Relaxed structures: F-43m SiC(110) on P63mc BeO(11-20)

3 cells of SiC(110) on 2 of BeO(11-20), with [001] along [0001]; the film is strained by +0.9% and +0.4% in the plane and +0.0% along its normal. The learned potential PET-MAD placed the film on the substrate, for up to three pairs of terminations. DFT then relaxed up to 6 Å on each side of the interface, with the rest of the substrate held and the rest of the film rigid, and the same atoms of each slab alone.

The strained slab of F-43m SiC(110) alone (36 C and 36 Si atoms), relaxed in r2SCAN+rVV10:
72
Lattice="4.3662 0 0 0 9.3139 0 0 0 30.24" pbc="T T F"
C 1.441 0.351 6.684
C 1.441 3.455 6.684
C 1.441 6.56 6.684
Si 2.28 1.903 6.905
Si 2.28 5.008 6.905
Si 2.28 8.113 6.905
Si 0.306 0.351 8.146
Si 0.306 3.456 8.146
Si 0.307 6.561 8.146
C 3.61 1.904 8.184
C 3.61 5.009 8.184
C 3.61 8.113 8.184
C 1.389 0.353 9.736
C 1.389 3.457 9.736
C 1.389 6.561 9.736
Si 2.479 1.905 9.75
Si 2.479 5.009 9.75
Si 2.478 8.114 9.75
Si 0.306 0.352 11.272
C 3.585 1.905 11.276
Si 0.306 3.457 11.272
C 3.585 5.009 11.275
Si 0.306 6.562 11.272
C 3.585 8.114 11.275
C 1.398 0.352 12.813
Si 2.485 1.905 12.813
C 1.398 3.457 12.813
Si 2.485 5.009 12.813
C 1.398 6.562 12.813
Si 2.485 8.114 12.813
Si 0.302 0.353 14.351
C 3.581 1.905 14.351
Si 0.302 3.457 14.351
C 3.581 5.009 14.351
Si 0.302 6.562 14.351
C 3.581 8.114 14.351
C 1.398 0.352 15.889
Si 2.485 1.905 15.889
C 1.398 3.457 15.889
Si 2.485 5.009 15.889
C 1.398 6.562 15.889
Si 2.485 8.114 15.889
Si 0.302 0.353 17.427
C 3.581 1.905 17.426
Si 0.302 3.457 17.427
C 3.581 5.009 17.426
Si 0.302 6.562 17.427
C 3.581 8.114 17.426
C 1.402 0.354 18.959
Si 2.488 1.906 18.962
C 1.402 3.459 18.959
Si 2.488 5.011 18.962
C 1.402 6.563 18.959
Si 2.488 8.115 18.962
Si 0.3 0.354 20.475
C 3.576 1.907 20.501
Si 0.3 3.459 20.475
C 3.576 5.012 20.501
Si 0.3 6.563 20.475
C 3.576 8.116 20.501
C 1.427 0.351 22.048
C 1.427 3.455 22.048
C 1.427 6.56 22.048
Si 2.486 1.903 22.08
Si 2.486 5.007 22.08
Si 2.486 8.112 22.08
Si 0.077 0.352 23.31
Si 0.077 3.456 23.31
Si 0.077 6.561 23.31
C 3.629 1.902 23.54
C 3.629 5.007 23.54
C 3.629 8.111 23.54
